Relaxed crystal structures

TbTl3 (Pm-3m), relaxed in r2SCAN:
{"group": "Pm-3m", "cell": {"a": 4.728}, "sites": [["Tb", "1a", 0, 0, 0], ["Tl", "3c", 0, 0.5, 0.5]]}

TbTl (Pm-3m), relaxed in r2SCAN:
{"group": "Pm-3m", "cell": {"a": 3.781}, "sites": [["Tb", "1a", 0, 0, 0], ["Tl", "1b", 0.5, 0.5, 0.5]]}

TbTl7 (Fm-3m), relaxed in r2SCAN:
{"group": "Fm-3m", "cell": {"a": 9.654}, "sites": [["Tb", "4a", 0, 0, 0], ["Tl", "4b", 0.5, 0.5, 0.5], ["Tl", "24d", 0, 0.25, 0.25]]}

KTbTl4Pb2 (P4/mmm), relaxed in r2SCAN:
{"group": "P4/mmm", "cell": {"a": 4.79, "c": 10.106}, "sites": [["K", "1a", 0, 0, 0], ["Tb", "1b", 0, 0, 0.5], ["Tl", "4i", 0, 0.5, 0.2535], ["Pb", "1c", 0.5, 0.5, 0], ["Pb", "1d", 0.5, 0.5, 0.5]]}

TbHgPb (P-62m), relaxed in r2SCAN:
{"group": "P-62m", "cell": {"a": 7.973, "c": 4.392}, "sites": [["Tb", "3g", 0.6051, 0, 0.5], ["Hg", "3f", 0.2641, 0, 0], ["Pb", "2c", "1/3", "2/3", 0], ["Pb", "1b", 0, 0, 0.5]]}

TbHgPb (P63mc), relaxed in r2SCAN:
{"group": "P6_3mc", "cell": {"a": 5.073, "c": 7.121}, "sites": [["Tb", "2a", 0, 0, 0.25], ["Hg", "2b", "1/3", "2/3", 0.0525], ["Pb", "2b", "1/3", "2/3", 0.4925]]}

TbHgPb (Cmmm), relaxed in r2SCAN:
{"group": "Cmmm", "cell": {"a": 15.405, "b": 4.495, "c": 4.565}, "sites": [["Tb", "4g", 0.3503, 0, 0], ["Pb", "4h", 0.1738, 0, 0.5], ["Hg", "2c", 0.5, 0, 0.5], ["Hg", "2a", 0, 0, 0]]}

TbTl8 (I4/mmm), relaxed in r2SCAN:
{"group": "I4/mmm", "cell": {"a": 10.331, "c": 4.827}, "sites": [["Tb", "2a", 0, 0, 0], ["Tl", "8h", 0.3325, 0.3325, 0], ["Tl", "8i", 0.3328, 0, 0]]}

TbTl7 (P4/mmm), relaxed in r2SCAN:
{"group": "P4/mmm", "cell": {"a": 4.699, "c": 10.278}, "sites": [["Tb", "1a", 0, 0, 0], ["Tl", "1c", 0.5, 0.5, 0], ["Tl", "4i", 0, 0.5, 0.2406], ["Tl", "1b", 0, 0, 0.5], ["Tl", "1d", 0.5, 0.5, 0.5]]}

KTbTl4Pb2 (I4/mmm), relaxed in r2SCAN:
{"group": "I4/mmm", "cell": {"a": 6.809, "c": 9.946}, "sites": [["Tb", "2a", 0, 0, 0], ["K", "2b", 0, 0, 0.5], ["Pb", "4c", 0, 0.5, 0], ["Tl", "8f", 0.25, 0.25, 0.25]]}

NaTbTl4Pb2 (I4/mmm), relaxed in PBEsol:
{"group": "I4/mmm", "cell": {"a": 6.595, "c": 9.868}, "sites": [["Tb", "2a", 0, 0, 0], ["Na", "2b", 0, 0, 0.5], ["Pb", "4c", 0, 0.5, 0], ["Tl", "8f", 0.25, 0.25, 0.25]]}

TbHgTl5Pb (Immm), relaxed in PBEsol:
{"group": "Immm", "cell": {"a": 6.59, "b": 6.727, "c": 9.658}, "sites": [["Tb", "2a", 0, 0, 0], ["Hg", "2c", 0.5, 0.5, 0], ["Pb", "2b", 0, 0.5, 0.5], ["Tl", "2d", 0.5, 0, 0.5], ["Tl", "8k", 0.25, 0.25, 0.25]]}

TbTl9 (Cmmm), relaxed in r2SCAN:
{"group": "Cmmm", "cell": {"a": 25.301, "b": 4.771, "c": 4.761}, "sites": [["Tb", "2a", 0, 0, 0], ["Tl", "2c", 0.5, 0, 0.5], ["Tl", "4h", 0.0952, 0, 0.5], ["Tl", "4g", 0.4044, 0, 0], ["Tl", "4g", 0.1889, 0, 0], ["Tl", "4h", 0.3024, 0, 0.5]]}

TbTl9 (P4/mmm), relaxed in r2SCAN:
{"group": "P4/mmm", "cell": {"a": 3.951, "c": 18.724}, "sites": [["Tb", "1a", 0, 0, 0], ["Tl", "2h", 0.5, 0.5, 0.0945], ["Tl", "2g", 0, 0, 0.1915], ["Tl", "2h", 0.5, 0.5, 0.2941], ["Tl", "2g", 0, 0, 0.3968], ["Tl", "1d", 0.5, 0.5, 0.5]]}

TbTl9 (P2/m), relaxed in r2SCAN:
{"group": "P2/m", "cell": {"a": 5.503, "b": 3.689, "c": 14.751, "beta": 100.31}, "sites": [["Tb", "1a", 0, 0, 0], ["Tl", "1e", 0.5, 0.5, 0], ["Tl", "2m", 0.6096, 0, 0.2073], ["Tl", "2n", 0.0993, 0.5, 0.1823], ["Tl", "2m", 0.1849, 0, 0.3698], ["Tl", "2n", 0.7098, 0.5, 0.4211]]}
